Relaxed structures: amorphous Ni55Co34Ta11

A learned potential made each cell by melting and quenching, and DFT then relaxed it at 0 K.

A cell of the glass, with its volume free (Co33Ni54Ta11), relaxed in r2SCAN:
98
Lattice="10.4263 0 0 0 10.4263 0 0 0 10.4263" pbc="T T T"
Co 10.351 1.136 0.089
Ni 9.056 5.449 0.094
Ni 0.194 3.603 0.157
Co 6.884 4.047 0.187
Co 5.212 6.844 0.402
Ni 2.014 0.041 0.714
Ta 2.586 4.275 0.715
Co 8.134 1.59 1.115
Ni 3.087 6.686 1.062
Ta 9.426 7.624 1.092
Ni 6.076 0.186 1.441
Co 1.513 8.307 1.377
Ni 0.717 5.902 1.531
Co 7.095 5.884 1.565
Ni 6.943 8.275 1.64
Ni 4.094 9.127 1.575
Ni 1.419 2.079 1.793
Ni 6.064 2.554 1.775
Co 8.803 3.738 1.787
Ni 4.799 4.692 1.827
Co 10.276 9.951 1.895
Ta 3.793 1.398 2.033
Co 8.085 10.2 2.733
Co 0.581 3.978 2.838
Ni 4.985 6.929 2.796
Co 9.129 5.86 2.936
Ni 9.789 1.697 2.953
Co 2.507 5.622 3.111
Co 2.876 7.973 3.214
Ni 2.008 10.248 3.159
Ni 3.005 3.364 3.252
Ni 6.871 4.249 3.316
Ni 0.517 7.708 3.382
Ni 7.538 1.919 3.471
Co 8.672 8.184 3.577
Ni 5.603 0.503 3.745
Ni 6.291 8.691 3.855
Co 5.207 2.791 3.995
Ni 7.088 6.413 4.016
Co 4.571 5.04 4.303
Ni 10.182 10.039 4.329
Ta 9.045 3.792 4.51
Ta 1.184 2.096 4.591
Ni 0.576 5.666 4.589
Ni 4.053 9.395 4.635
Co 3.515 1.331 4.779
Ni 2.887 6.706 5.117
Co 7.522 10.384 5.148
Ni 1.784 8.911 5.244
Ni 5.231 7.098 5.348
Ni 2.544 4.318 5.467
Ni 9.277 1.554 5.64
Ni 6.944 2.481 5.634
Ni 10.223 7.696 5.673
Co 7.773 7.915 5.683
Ta 6.539 4.862 6.051
Co 4.521 3.229 6.185
Co 5.828 9.09 6.224
Ni 5.356 0.92 6.266
Co 0.363 3.891 6.298
Co 9.006 5.745 6.277
Ni 0.8 0.421 6.449
Ni 9.195 9.579 6.49
Co 3.107 10.39 6.705
Ni 4.192 5.664 6.9
Ni 2.305 2.37 6.961
Ta 1.387 6.16 7.026
Ni 3.407 8.047 6.979
Ni 8.528 3.433 7.071
Ni 6.902 6.823 7.426
Co 7.661 1.091 7.529
Co 1.06 8.673 7.629
Ni 6.221 3.072 8.049
Ni 7.32 9.168 8.125
Ni 4.93 9.898 8.146
Co 4.188 1.651 8.226
Ta 0.119 2.342 8.18
Co 3.814 3.871 8.334
Ta 9.302 7.517 8.31
Co 9.656 0.065 8.427
Ni 9.977 4.952 8.419
Ni 5.107 7.547 8.485
Ni 7.715 4.999 8.564
Co 1.81 0.315 8.652
Ni 1.677 4.293 8.763
Ni 5.484 5.244 9.093
Co 3.273 6.157 9.053
Ni 8.412 2.633 9.434
Ni 6.388 1.143 9.619
Ta 2.968 8.611 9.588
Ni 0.979 6.699 9.678
Co 2.33 2.167 9.853
Ni 7.359 7.236 9.858
Ni 0.309 9.1 9.916
Ni 5.714 9.054 10.147
Co 4.183 0.465 10.196
Ni 4.695 2.944 10.329
Ta 8.162 9.876 10.35

A cell of the glass, with its volume free (Co35Ni56Ta11), relaxed in r2SCAN:
102
Lattice="10.5531 0 0 0 10.5531 0 0 0 10.5531" pbc="T T T"
Co 3.338 0.844 0.012
Co 5.721 1.6 0.036
Ni 9.439 6.982 0.304
Co 5.09 9.719 0.418
Ta 0.631 5.23 0.523
Co 0.488 1.262 0.573
Ni 9.569 9.575 0.768
Ni 3.193 5.15 0.931
Co 5.479 7.541 0.998
Co 1.078 7.886 1.247
Ni 9.862 3.158 1.268
Ni 7.169 10.525 1.333
Ni 4.088 2.903 1.451
Ta 5.635 4.954 1.501
Co 8.325 4.935 1.666
Ni 3.031 9.485 1.868
Co 2.253 1.265 1.995
Ni 6.726 2.617 1.992
Ni 1.779 3.585 2.106
Ni 9.088 1.027 2.228
Ni 3.429 7.16 2.23
Ta 7.633 7.311 2.173
Ta 4.836 0.74 2.409
Co 10.078 7.153 2.732
Ta 0.486 10.076 2.714
Co 1.629 5.862 2.774
Co 5.939 9.061 2.962
Ni 10.211 4.631 3.162
Ni 8.52 9.357 3.197
Co 0.393 2.189 3.321
Co 3.835 4.581 3.251
Ni 5.346 6.671 3.349
Co 8.452 2.963 3.576
Co 6.929 4.818 3.583
Co 1.745 8.139 3.601
Ni 7.145 0.809 3.651
Ni 3.256 2.395 3.82
Ni 2.679 0.086 4.107
Co 3.974 8.649 4.126
Co 8.721 6.012 4.355
Ta 5.737 2.734 4.552
Ni 1.484 4.193 4.591
Co 3.096 6.269 4.593
Ni 9.63 0.627 4.718
Ni 0.531 6.424 4.842
Ni 6.847 7.63 4.788
Ni 10.145 8.616 4.796
Ni 5.114 0.036 4.87
Ni 9.897 3.191 5.322
Ni 5.447 5.336 5.322
Ni 1.52 1.908 5.45
Ni 3.565 4.016 5.629
Ta 7.578 9.865 5.6
Co 1.081 10.231 5.75
Ni 7.875 2.014 5.86
Ni 7.554 4.416 5.935
Co 2.05 8.081 5.889
Co 4.508 7.408 5.963
Ni 3.774 1.676 6.137
Co 8.661 7.413 6.228
Ni 9.749 5.26 6.457
Ni 3.381 9.918 6.518
Ni 5.992 0.946 6.813
Ta 1.974 5.642 6.808
Ni 10.193 1.415 6.96
Co 5.406 3.361 7.006
Ni 5.583 9.139 7.005
Ni 9.766 9.604 6.968
Ni 0.851 3.444 7.118
Ni 6.554 6.807 7.09
Ni 0.169 7.358 7.209
Co 4.53 5.48 7.568
Co 8.881 3.366 7.772
Ni 8.193 0.589 7.896
Ni 3.083 3.385 7.876
Co 3.312 7.596 7.905
Co 7.718 8.701 8.008
Ni 1.498 9.228 8.017
Ta 1.931 1.14 8.16
Co 6.859 4.79 8.291
Ni 8.708 6.413 8.41
Co 4.455 1.476 8.492
Co 6.806 2.377 8.507
Ni 0.238 5.173 8.585
Co 3.848 9.753 8.892
Ni 10.257 0.274 9.092
Ni 5.592 7.98 9.093
Ni 9.732 8.593 9.146
Co 6.283 10.415 9.105
Ni 2.612 5.358 9.224
Co 0.05 2.811 9.339
Ni 1.044 7.244 9.437
Co 4.611 3.521 9.663
Ni 4.908 5.855 9.84
Ni 8.993 4.537 9.941
Ni 2.252 3.067 10.263
Ni 7.194 6.251 10.341
Ta 8.437 1.562 10.374
Ni 6.94 3.732 10.422
Ta 3.218 7.701 10.395
Ni 7.494 8.665 10.44
Ni 1.517 9.773 10.386

A cell of the glass, with its volume free (Co33Ni54Ta11), relaxed in r2SCAN:
98
Lattice="10.4133 0 0 0 10.4133 0 0 0 10.4133" pbc="T T T"
Ni 10.08 6.065 0.172
Co 3.994 5.636 0.3
Ni 8.461 7.934 0.33
Co 0.519 3.085 0.591
Ni 5.955 7.053 0.605
Ta 8.544 3.888 0.759
Ta 5.032 1.912 0.858
Ni 2.982 3.341 0.873
Ni 6.015 4.43 0.926
Ni 9.136 1.412 0.985
Co 2.639 1.003 1.241
Ni 1.692 5.36 1.374
Co 9.827 9.6 1.395
Ta 7.079 9.887 1.431
Ni 1.805 9.145 1.573
Ni 4.299 9.701 1.632
Ni 8.031 6.209 1.851
Ni 3.583 7.297 1.953
Co 7.196 2.089 2.146
Ta 0.274 7.366 2.103
Ni 0.594 0.952 2.263
Ni 5.819 8.157 2.641
Co 1.41 3.456 2.747
Co 3.628 4.772 2.656
Co 10.002 5.012 2.729
Ni 5.772 5.847 2.787
Co 9.526 2.721 3.039
Ni 8.541 8.326 3.034
Ni 3.426 2.256 3.096
Co 5.468 3.428 3.055
Co 7.621 4.249 3.127
Ni 8.71 0.463 3.263
Ni 5.303 0.884 3.368
Ni 2.641 10.343 3.445
Co 1.803 5.672 3.814
Co 2.219 8.023 3.771
Ni 6.855 9.661 4.122
Ni 1.35 1.712 4.254
Ni 8.378 6.11 4.289
Co 4.03 6.475 4.349
Ta 0.201 9.687 4.375
Co 7.241 2.123 4.498
Ni 0.107 7.113 4.604
Ta 4.497 9.092 4.634
Ni 6.316 7.275 4.74
Ni 0.276 4.012 4.848
Ni 2.707 3.697 4.871
Co 6.135 4.909 4.942
Ni 9.58 1.8 5.22
Ni 4.954 2.82 5.195
Ni 3.453 1.022 5.426
Ni 8.571 8.18 5.426
Co 8.293 4.034 5.478
Co 8.14 0.11 5.791
Ni 2.297 9.344 5.864
Ni 5.804 0.778 5.972
Co 2.198 6.72 5.99
Ni 4.104 5.079 6.258
Ni 1.404 1.958 6.428
Co 9.796 5.778 6.439
Ni 6.446 8.899 6.444
Co 7.145 6.393 6.791
Ni 4.639 7.417 6.82
Ni 0.332 8.325 6.771
Co 1.598 4.506 6.921
Co 9.951 3.277 7.013
Ni 7.737 2.198 7.052
Ni 5.964 3.868 7.1
Ta 3.516 2.817 7.295
Ta 9.931 0.613 7.486
Ni 8.656 8.928 7.571
Ta 4.316 9.944 7.609
Co 8.151 4.566 7.809
Ni 1.837 0.118 7.97
Ni 2.475 8.183 7.968
Ni 7.021 0.136 8.055
Co 0.95 6.35 8.246
Co 3.304 5.926 8.289
Ni 5.467 1.763 8.405
Ni 9.077 6.835 8.437
Co 5.631 5.755 8.627
Co 1.156 2.501 8.748
Co 10.147 4.469 8.935
Ta 6.73 8.18 8.903
Co 9.137 2.279 9.181
Ni 6.828 3.512 9.323
Ni 3.272 1.463 9.418
Ni 4.437 3.735 9.395
Ni 4.345 7.833 9.433
Co 2.023 4.565 9.539
Ta 0.318 8.638 9.452
Ni 8.764 10.143 9.674
Ni 7.645 5.773 9.889
Co 5.308 10.139 9.911
Ni 2.866 9.602 9.96
Co 0.764 0.673 10.191
Ni 7.133 1.361 10.151
Ni 2.104 7.177 10.308
